Relaxed point defects in CuGa2LiS4 (I-42m)

Each is one defect in a periodic cell, named by the atoms that it adds and removes. Nearby atoms may have rearranged, and its site needn't be the most stable one. Unless it was free, the lattice is the bulk crystal's, which may come from another functional.

One S vacancy (Cu6Ga12Li6S23, charge +2), relaxed in r2SCAN:
47
Lattice="2.6234 -7.8703 -5.5324 -2.6234 7.8703 -5.5324 10.4937 0 0" pbc="T T T"
S 1.246 -1.26 -9.673
S 9.241 1.248 -9.678
S 3.979 1.304 -9.686
S 6.537 -1.299 -9.632
Ga 3.011 -0.393 -8.658
Ga -0.393 3.019 -8.673
Ga 5.342 -2.696 -8.258
Ga 10.482 -2.65 -8.278
Ga 7.864 -0.007 -8.276
Ga 5.279 2.618 -8.274
S 3.807 3.809 -6.969
S 9.069 3.953 -6.955
S 1.316 -3.928 -6.932
S 6.653 -3.935 -6.899
S 3.943 -1.4 -6.92
S 9.208 -1.292 -6.934
S 6.594 1.332 -6.934
Li 5.237 -5.275 -5.575
Li -0.028 5.227 -5.562
Li 5.184 5.188 -5.556
Li 10.449 -5.276 -5.542
Cu 2.586 -2.664 -5.539
Cu 7.924 -2.59 -5.549
Li 5.28 -0.013 -5.53
Li 10.483 0.007 -5.454
Cu 7.837 2.633 -5.529
Cu 2.611 7.826 -5.521
Cu 2.908 2.913 -5.177
S 3.94 -3.899 -4.164
S 9.148 -3.902 -4.115
S 6.601 -1.364 -4.123
S 1.348 -1.335 -4.123
S 3.946 1.294 -4.103
S 9.139 1.366 -4.132
S 6.579 3.912 -4.119
S 1.302 3.95 -4.081
Ga 10.401 -2.53 -2.776
Ga 7.849 0.014 -2.781
Ga 5.246 -2.59 -2.75
Ga 2.623 -0.003 -2.75
Ga -0.019 2.609 -2.749
Ga 5.284 2.599 -2.747
S 3.945 -1.302 -1.396
S 9.15 -1.263 -1.385
S 6.52 1.247 -1.394
S 1.285 1.285 -1.421
Cu 0.005 0.003 -0.072

One S vacancy (Cu6Ga12Li6S23, charge -2), loosely relaxed in r2SCAN:
47
Lattice="2.6234 -7.8703 -5.5324 -2.6234 7.8703 -5.5324 10.4937 0 0" pbc="T T T"
Cu -0.005 0.032 -10.934
S 4.003 1.201 -9.668
S 6.583 -1.327 -9.642
S 1.347 -1.197 -9.517
S 9.262 1.367 -9.51
Ga 5.226 2.58 -8.368
Ga 5.288 -2.734 -8.315
Ga 10.522 -2.573 -8.306
Ga 7.902 0.024 -8.3
Ga 2.653 0.139 -7.863
Ga 0.118 2.637 -7.836
S 1.329 -3.918 -6.953
S 3.746 3.737 -7.002
S 6.638 -3.966 -6.907
S 4.051 -1.522 -6.909
S 9.217 -1.27 -6.904
S 6.577 1.351 -6.947
S 9.012 4.118 -6.87
Cu 2.12 2.122 -6.706
Li 0.273 0.31 -5.787
Cu 7.895 -2.597 -5.571
Li 5.179 5.146 -5.602
Li 10.548 -5.251 -5.455
Cu 2.595 -2.622 -5.523
Li 5.23 -0.025 -5.534
Cu 7.846 2.669 -5.542
Cu 2.674 7.824 -5.541
Li 5.229 -5.269 -5.446
Li -0.008 5.3 -5.426
S 1.314 -1.257 -4.162
S 9.169 1.353 -4.171
S 1.383 3.822 -4.154
S 3.819 -3.918 -4.099
S 9.145 -3.867 -4.112
S 6.605 -1.343 -4.115
S 3.911 1.342 -4.101
S 6.57 3.921 -4.084
Ga 5.197 -2.661 -2.833
Ga 10.451 -2.52 -2.765
Ga 2.641 0.017 -2.76
Ga 7.88 0.034 -2.787
Ga 0.018 2.637 -2.782
Ga 5.256 2.58 -2.749
S 3.977 -1.297 -1.419
S 9.163 -1.211 -1.376
S 1.258 1.267 -1.39
S 6.572 1.286 -1.396

One S vacancy (Cu6Ga12Li6S23, charge -1, atomic moments summing to 0.7 μB), loosely relaxed in r2SCAN:
47
Lattice="2.6234 -7.8703 -5.5324 -2.6234 7.8703 -5.5324 10.4937 0 0" pbc="T T T"
Cu 0.003 0.028 -10.966
S 3.986 1.232 -9.654
S 6.564 -1.297 -9.633
S 1.328 -1.19 -9.52
S 9.281 1.344 -9.512
Ga 5.246 -2.684 -8.32
Ga 10.514 -2.59 -8.283
Ga 7.897 0.018 -8.274
Ga 5.247 2.591 -8.34
Ga 2.615 0.155 -8.005
Ga 0.144 2.612 -7.989
S 3.767 3.758 -6.98
S 1.332 -3.923 -6.937
S 6.616 -3.925 -6.931
S 3.975 -1.434 -6.912
S 9.214 -1.281 -6.892
S 6.582 1.352 -6.925
S 9.1 4.024 -6.878
Cu 2.125 2.129 -6.69
Li 0.221 0.238 -5.702
Cu 7.893 -2.613 -5.554
Li 5.177 5.168 -5.57
Li 5.247 -5.253 -5.486
Li 10.54 -5.268 -5.464
Cu 2.606 -2.628 -5.518
Li 5.24 -0.02 -5.507
Cu 7.861 2.664 -5.522
Cu 2.657 7.846 -5.534
Li -0.008 5.308 -5.429
S 1.368 3.837 -4.162
S 3.856 -3.914 -4.106
S 9.155 -3.885 -4.104
S 6.613 -1.35 -4.103
S 1.328 -1.291 -4.139
S 9.175 1.347 -4.147
S 3.874 1.351 -4.135
S 6.579 3.929 -4.094
Ga 5.215 -2.639 -2.809
Ga 2.642 0.018 -2.762
Ga 7.89 0.019 -2.767
Ga 0.019 2.641 -2.774
Ga 5.232 2.597 -2.778
Ga 10.485 -2.572 -2.75
S 3.974 -1.291 -1.411
S 9.19 -1.25 -1.37
S 1.27 1.275 -1.393
S 6.546 1.29 -1.408

One S vacancy (Cu16Ga32Li16S63), relaxed in r2SCAN:
127
Lattice="10.4937 10.4937 0 -10.4937 10.4937 0 0 10.4937 11.0649" pbc="T T T"
Li -2.612 2.638 0.009
Cu -5.249 5.276 0.028
Cu -0.002 5.251 0
Li -7.872 7.899 0.01
Li -2.644 7.86 0.037
Li 2.622 7.852 0.005
Cu -5.263 10.509 0.001
Cu -0.015 10.499 0.01
Cu 5.244 10.499 0.005
Li -2.65 13.121 0.007
Li 2.622 13.131 0.019
Cu -0.024 15.766 0.007
S 1.288 3.94 1.38
S -1.272 6.516 1.426
S 3.962 6.516 1.422
S -3.99 9.234 1.423
S 1.281 9.213 1.403
S 6.523 9.205 1.415
S -6.567 11.79 1.395
S -1.29 11.79 1.412
S 3.962 11.778 1.413
S 9.211 11.765 1.389
S -3.988 14.466 1.421
S 1.269 14.478 1.408
S 6.531 14.459 1.418
S -1.307 17.033 1.423
S 3.949 17.048 1.426
S 1.261 19.725 1.391
Ga 2.573 5.241 2.74
Ga 7.867 10.516 2.748
Ga -5.269 13.085 2.745
Ga 0.004 18.385 2.745
Ga -0.003 7.879 2.767
Ga 5.234 7.874 2.772
Ga -2.634 10.508 2.766
Ga 2.61 10.503 2.765
Ga -0.004 13.13 2.765
Ga 5.244 13.123 2.771
Ga -2.643 15.748 2.777
Ga 7.926 15.676 2.793
Ga 2.612 15.758 2.773
Ga 5.162 18.45 2.799
Ga 2.297 21.308 2.783
Ga 0.296 23.311 2.77
S 9.294 14.259 4.047
S 1.324 6.583 4.123
S -1.355 9.157 4.113
S 3.891 9.158 4.12
S -3.925 11.837 4.126
S 1.327 11.84 4.122
S 6.588 11.844 4.124
S -6.665 14.344 4.102
S -1.353 14.407 4.12
S 3.901 14.412 4.118
S -3.914 17.098 4.142
S 1.328 17.101 4.122
S 6.576 17.091 4.09
S -1.301 19.707 4.118
S 3.746 19.806 4.058
Cu 2.611 7.875 5.524
Li -0.016 10.494 5.525
Li 5.246 10.493 5.522
Cu -2.642 13.134 5.525
Cu 2.619 13.13 5.519
Cu 7.927 13.139 5.491
Li -5.286 15.719 5.507
Li -0.005 15.745 5.523
Li 10.448 15.71 5.488
Li 5.257 15.756 5.517
Cu -2.6 18.407 5.507
Cu 2.626 18.43 5.493
Cu 7.843 18.365 5.511
Li 0.044 21.042 5.537
Li 5.205 20.96 5.491
Cu -7.621 13.398 5.844
S 1.337 9.161 6.931
S 3.9 11.838 6.924
S -1.352 11.852 6.929
S -3.918 14.413 6.942
S 1.337 14.404 6.929
S 6.612 14.394 6.907
S -6.594 17.089 6.938
S -1.346 17.097 6.929
S 3.891 17.113 6.902
S 9.144 17.086 6.918
S -3.902 19.652 6.935
S 6.572 19.66 6.922
S 1.337 19.667 6.951
S -1.334 22.332 6.954
S 3.93 22.302 6.978
S 1.29 24.941 6.987
Ga -0.016 7.883 8.277
Ga -2.639 10.51 8.278
Ga 2.613 10.508 8.291
Ga -5.234 13.141 8.329
Ga -0.004 13.127 8.293
Ga 5.253 13.127 8.263
Ga -7.879 15.79 8.331
Ga -2.629 15.759 8.293
Ga 2.622 15.761 8.264
Ga 7.859 15.752 8.277
Ga -5.249 18.378 8.295
Ga -0.016 18.373 8.299
Ga 5.236 18.373 8.273
Ga -2.629 20.982 8.306
Ga 2.605 20.985 8.338
Ga -0.026 23.613 8.34
S -1.291 14.471 9.645
S 3.978 14.484 9.609
S 1.278 17.026 9.639
S 6.515 17.032 9.631
S -6.537 19.717 9.644
S 9.181 19.703 9.624
S -3.977 22.28 9.64
S 1.269 11.782 9.653
S -3.973 17.034 9.655
S -1.297 19.7 9.671
S 3.962 19.699 9.662
S 1.273 22.281 9.681
S 6.53 22.275 9.668
S -1.31 24.97 9.666
S 3.954 24.975 9.673
S 1.256 27.549 9.668
Li 2.657 13.151 11.018
Cu 10.463 20.973 11.046
Cu 5.245 15.753 11.054
Li 7.857 18.363 11.056

One S vacancy (Cu16Ga32Li16S63, charge +1, atomic moments summing to 0.5 μB), relaxed in r2SCAN:
127
Lattice="10.4937 10.4937 0 -10.4937 10.4937 0 0 10.4937 11.0649" pbc="T T T"
Cu -5.245 5.255 0.003
Li -7.861 7.867 0
Li -2.628 7.858 0.003
Li 2.63 7.853 0.009
Cu -0.004 10.491 0.009
Cu 5.251 10.493 0.008
Li -2.633 13.111 0.013
Li 2.628 13.114 0.019
Cu -0.006 15.75 0.012
Li -2.626 18.351 -0.001
S 1.305 3.978 1.356
S -1.278 6.518 1.413
S 3.977 6.513 1.421
S -3.969 9.21 1.412
S 1.287 9.204 1.406
S 6.535 9.202 1.414
S 9.218 11.737 1.381
S -6.513 11.783 1.376
S -1.283 11.774 1.413
S 3.972 11.77 1.417
S -3.974 14.462 1.419
S 1.281 14.462 1.412
S 6.535 14.458 1.407
S -1.287 17.027 1.423
S 3.969 17.026 1.415
S 1.255 19.707 1.387
Ga -0.024 2.661 2.646
Ga -7.877 10.509 2.696
Ga 2.604 5.273 2.761
Ga -0.002 7.878 2.762
Ga -2.618 10.493 2.765
Ga 2.62 10.493 2.767
Ga 7.852 10.489 2.773
Ga -5.225 13.095 2.759
Ga -0.003 13.12 2.767
Ga 5.244 13.12 2.765
Ga -2.626 15.743 2.778
Ga 2.621 15.743 2.766
Ga 7.86 15.744 2.762
Ga -5.247 18.365 2.778
Ga -0.001 18.354 2.772
Ga 5.236 18.371 2.767
S 1.331 6.587 4.127
S -1.345 9.148 4.119
S 3.899 9.146 4.122
S -3.907 11.828 4.129
S 1.335 11.832 4.12
S 6.589 11.836 4.124
S -6.671 14.32 4.09
S -1.349 14.398 4.123
S 3.902 14.399 4.115
S 9.181 14.361 4.104
S -3.905 17.085 4.142
S 1.338 17.086 4.127
S 6.581 17.082 4.128
S -1.297 19.696 4.13
S 3.863 19.679 4.11
Cu -2.626 7.871 5.529
Li 0.001 10.484 5.528
Cu -2.629 13.124 5.534
Cu 2.624 13.117 5.521
Cu 7.879 13.122 5.527
Li -5.283 15.697 5.502
Li 0.002 15.729 5.528
Li 5.245 15.73 5.53
Li 10.48 15.738 5.519
Cu -7.868 18.36 5.533
Cu -2.598 18.391 5.513
Cu 2.628 18.374 5.527
Li -5.247 20.977 5.525
Li 5.253 20.964 5.519
Li 0.041 21.02 5.56
Cu -7.609 13.383 5.844
S 1.344 9.147 6.937
S -1.342 11.833 6.931
S 3.911 11.834 6.927
S -3.912 14.401 6.942
S 1.35 14.396 6.934
S 6.601 14.4 6.934
S -6.584 17.071 6.937
S -1.334 17.084 6.929
S 3.911 17.088 6.929
S 9.151 17.077 6.934
S -3.896 19.648 6.934
S 6.588 19.643 6.939
S 1.354 19.654 6.948
S -1.33 22.335 6.946
S 3.943 22.29 6.973
S 1.298 24.926 6.981
Ga -0.002 7.869 8.286
Ga -2.623 10.495 8.287
Ga 2.628 10.493 8.281
Ga -5.222 13.129 8.329
Ga 0 13.118 8.28
Ga 5.249 13.119 8.279
Ga 2.627 15.743 8.281
Ga 7.869 15.745 8.298
Ga -7.865 15.77 8.327
Ga -2.627 15.753 8.285
Ga -5.238 18.362 8.283
Ga -0.014 18.366 8.294
Ga 5.249 18.364 8.295
Ga -2.624 20.975 8.297
Ga 2.617 20.978 8.338
Ga -0.017 23.605 8.342
S 1.278 11.77 9.636
S -1.291 14.457 9.637
S 3.97 14.463 9.636
S -3.97 17.021 9.646
S 1.286 17.027 9.645
S -6.531 19.695 9.64
S 9.195 19.688 9.64
S -3.964 22.275 9.645
S 6.525 17.021 9.651
S -1.285 19.704 9.66
S 3.967 19.696 9.669
S 1.281 22.271 9.676
S 6.538 22.261 9.666
S -1.296 24.957 9.675
S 3.957 24.952 9.665
S 1.27 27.526 9.666
Cu -0.008 10.476 11.022
Li 2.638 13.107 11.02
Cu -0.01 15.754 11.038
Cu -5.236 20.976 11.044
Li -2.621 13.123 11.059
Cu 5.248 15.74 11.056

One S vacancy (Cu6Ga12Li6S23, charge +2), relaxed in HSE06:
47
Lattice="2.6234 -7.8703 -5.5324 -2.6234 7.8703 -5.5324 10.4937 0 0" pbc="T T T"
S 1.244 -1.279 -9.652
S 9.222 1.246 -9.66
S 3.966 1.317 -9.671
S 6.541 -1.31 -9.631
Ga 3.025 -0.407 -8.663
Ga -0.401 3.027 -8.678
Ga 5.349 -2.701 -8.259
Ga 10.479 -2.669 -8.266
Ga 7.843 -0.01 -8.271
Ga 5.292 2.616 -8.273
S 9.224 -1.271 -6.956
S 3.83 3.829 -6.995
S 9.081 3.978 -6.968
S 6.641 -3.957 -6.908
S 11.802 -3.949 -6.933
S 3.965 -1.393 -6.926
S 6.583 1.323 -6.93
Li 5.233 -5.277 -5.573
Cu 7.925 -2.592 -5.561
Li -0.03 5.229 -5.556
Li 5.183 5.192 -5.557
Li 10.448 -5.279 -5.537
Cu 2.579 -2.664 -5.54
Li 5.282 -0.014 -5.522
Cu 7.851 2.637 -5.529
Cu 2.619 7.839 -5.528
Li 10.468 -0.012 -5.437
Cu 2.914 2.915 -5.199
S 3.954 -3.906 -4.147
S 9.158 -3.909 -4.109
S 6.593 -1.363 -4.12
S 1.334 -1.335 -4.111
S 3.956 1.288 -4.096
S 9.149 1.351 -4.118
S 6.569 3.926 -4.118
S 1.299 3.963 -4.078
Ga 10.387 -2.524 -2.773
Ga 2.623 -0.006 -2.757
Ga 7.845 0.009 -2.78
Ga -0.016 2.613 -2.754
Ga 5.291 2.6 -2.751
Ga 5.241 -2.573 -2.74
S 3.927 -1.304 -1.395
S 9.132 -1.27 -1.387
S 1.299 1.298 -1.44
S 6.539 1.264 -1.407
Cu 0.01 0.007 -0.072

One S vacancy (Cu6Ga12Li6S23, charge +1, atomic moments summing to 0.5 μB), loosely relaxed in HSE06:
47
Lattice="2.6234 -7.8703 -5.5324 -2.6234 7.8703 -5.5324 10.4937 0 0" pbc="T T T"
S 1.265 -1.307 -9.669
S 9.2 1.242 -9.68
S 3.953 1.285 -9.683
S 6.526 -1.302 -9.638
Ga -0.095 2.703 -8.469
Ga 2.633 -0.028 -8.39
Ga 5.24 -2.616 -8.273
Ga 10.481 -2.643 -8.303
Ga 7.857 -0.017 -8.29
Ga 5.258 2.587 -8.316
S 6.597 -3.907 -6.952
S 11.8 -3.934 -6.952
S 3.872 -1.307 -6.957
S 6.578 1.322 -6.953
S 3.844 3.836 -7
S 9.18 3.885 -6.979
S 9.209 -1.292 -6.95
Li 5.269 -5.252 -5.571
Cu 2.595 -2.632 -5.558
Cu 7.898 -2.61 -5.552
Li -0.01 5.237 -5.554
Li 5.189 5.197 -5.553
Li 10.475 -5.26 -5.537
Li 0.025 0.004 -5.493
Li 5.253 -0.019 -5.546
Cu 7.879 2.627 -5.54
Cu 2.882 2.88 -5.252
S 3.927 -3.917 -4.172
S 9.158 -3.933 -4.117
S 6.577 -1.35 -4.123
S 1.336 -1.346 -4.11
S 3.934 1.285 -4.098
S 9.169 1.326 -4.123
S 1.286 3.94 -4.089
S 6.572 3.909 -4.127
Ga 5.228 -2.615 -2.783
Ga 10.468 -2.626 -2.774
Ga 7.87 -0.019 -2.779
Ga 5.261 2.616 -2.759
Ga 2.609 -0.013 -2.747
Ga -0.018 2.603 -2.745
S 3.948 -1.311 -1.421
S 9.172 -1.327 -1.416
S 1.288 1.286 -1.412
S 6.544 1.274 -1.425
Cu 5.254 -0.019 -0.015
Cu 10.486 -0.037 -0.04

One S vacancy (Cu6Ga12Li6S23), loosely relaxed in HSE06:
47
Lattice="2.6234 -7.8703 -5.5324 -2.6234 7.8703 -5.5324 10.4937 0 0" pbc="T T T"
S 1.281 -1.295 -9.677
S 3.924 1.303 -9.676
S 9.207 1.257 -9.683
S 6.514 -1.287 -9.639
Ga 10.498 -2.611 -8.338
Ga 5.119 -2.478 -8.262
Ga 7.878 0.008 -8.325
Ga 2.294 0.314 -8.316
Ga 0.303 2.307 -8.333
Ga 5.241 2.572 -8.329
S 11.79 -3.917 -6.955
S 6.558 -3.823 -7.004
S 9.208 -1.289 -6.965
S 3.724 -1.151 -6.975
S 6.581 1.32 -6.957
S -1.162 3.732 -7.016
S 3.848 3.85 -6.998
Li 5.305 -5.193 -5.584
Cu 2.614 -2.611 -5.561
Cu 7.892 -2.614 -5.552
Li 5.226 -0.024 -5.558
Cu 7.923 2.632 -5.559
Li -0.043 5.218 -5.575
Li 5.199 5.216 -5.551
Li 10.492 -5.263 -5.526
Li 0.038 0.005 -5.499
Cu 2.893 2.925 -5.218
S 3.921 -3.937 -4.17
S 9.159 -3.94 -4.113
S 1.339 -1.352 -4.09
S 6.575 -1.348 -4.12
S 3.931 1.301 -4.084
S 9.18 1.319 -4.101
S 6.584 3.907 -4.14
S 1.273 3.961 -4.071
Ga 10.581 -2.759 -2.753
Ga 5.203 -2.643 -2.813
Ga 7.895 -0.053 -2.766
Ga 5.256 2.651 -2.757
Ga 2.611 -0.019 -2.732
Ga -0.016 2.615 -2.725
S 9.229 -1.39 -1.447
S 3.957 -1.315 -1.418
S 1.297 1.293 -1.401
S 6.549 1.279 -1.431
Cu 5.238 0.003 -0.007
Cu 10.473 -0.045 -0.031

One S vacancy (Cu6Ga12Li6S23, charge -1, atomic moments summing to 0.7 μB), relaxed in HSE06:
47
Lattice="2.6234 -7.8703 -5.5324 -2.6234 7.8703 -5.5324 10.4937 0 0" pbc="T T T"
Cu 0.002 0.028 -10.979
S 6.563 -1.309 -9.616
S 3.973 1.24 -9.635
S 1.333 -1.209 -9.521
S 9.265 1.35 -9.509
Ga 5.234 -2.685 -8.314
Ga 10.505 -2.585 -8.28
Ga 7.898 0.011 -8.274
Ga 5.244 2.6 -8.334
Ga 2.599 0.137 -8.018
Ga 0.135 2.599 -8.004
S 1.313 -3.934 -6.95
S 3.786 3.782 -6.97
S 6.595 -3.95 -6.949
S 3.981 -1.409 -6.916
S 9.222 -1.267 -6.887
S 6.572 1.337 -6.939
S 9.128 4.037 -6.896
Cu 2.139 2.131 -6.682
Li 0.213 0.232 -5.689
Cu 7.879 -2.625 -5.558
Li 5.183 5.175 -5.552
Li 5.246 -5.256 -5.478
Li 10.54 -5.264 -5.461
Cu 2.597 -2.634 -5.523
Li 5.235 -0.009 -5.503
Cu 7.877 2.665 -5.535
Cu 2.651 7.848 -5.534
Li 0.001 5.3 -5.425
S 1.379 3.837 -4.166
S 3.863 -3.925 -4.093
S 9.17 -3.889 -4.092
S 1.324 -1.275 -4.129
S 6.601 -1.337 -4.101
S 9.193 1.347 -4.134
S 3.871 1.361 -4.139
S 6.576 3.931 -4.085
Ga 5.22 -2.64 -2.805
Ga 2.652 0.022 -2.763
Ga 7.891 0.02 -2.771
Ga 5.235 2.588 -2.78
Ga 0.032 2.652 -2.773
Ga 10.49 -2.565 -2.748
S 3.961 -1.309 -1.417
S 9.173 -1.265 -1.382
S 1.288 1.288 -1.406
S 6.566 1.301 -1.415

One S vacancy (Cu6Ga12Li6S23, charge -2), relaxed in HSE06:
47
Lattice="2.6234 -7.8703 -5.5324 -2.6234 7.8703 -5.5324 10.4937 0 0" pbc="T T T"
Cu -0.003 0.031 -10.94
S 3.99 1.213 -9.655
S 6.587 -1.343 -9.628
S 1.364 -1.215 -9.519
S 9.249 1.379 -9.506
Ga 5.227 2.582 -8.364
Ga 5.284 -2.744 -8.314
Ga 10.522 -2.572 -8.311
Ga 7.901 0.022 -8.305
Ga 2.645 0.122 -7.863
Ga 0.105 2.624 -7.824
S 1.311 -3.929 -6.959
S 6.569 1.337 -6.953
S 3.769 3.764 -7.004
S 6.623 -3.99 -6.917
S 4.068 -1.511 -6.91
S 9.231 -1.257 -6.912
S 9.024 4.139 -6.884
Cu 2.138 2.124 -6.683
Li 0.273 0.307 -5.794
Cu 7.883 -2.6 -5.571
Li 5.183 5.153 -5.59
Li 10.546 -5.251 -5.452
Cu 2.59 -2.629 -5.522
Li 5.222 -0.015 -5.532
Cu 7.862 2.673 -5.545
Cu 2.666 7.829 -5.538
Li 5.227 -5.271 -5.438
Li -0.001 5.291 -5.428
S 1.304 -1.242 -4.156
S 9.195 1.348 -4.161
S 1.386 3.821 -4.156
S 3.822 -3.935 -4.085
S 9.156 -3.874 -4.104
S 6.589 -1.324 -4.108
S 3.902 1.347 -4.107
S 6.56 3.927 -4.077
Ga 5.194 -2.663 -2.834
Ga 10.446 -2.511 -2.772
Ga 2.645 0.018 -2.763
Ga 7.883 0.04 -2.793
Ga 0.026 2.646 -2.778
Ga 5.254 2.571 -2.753
S 3.964 -1.311 -1.427
S 9.146 -1.221 -1.389
S 1.276 1.282 -1.401
S 6.588 1.297 -1.406
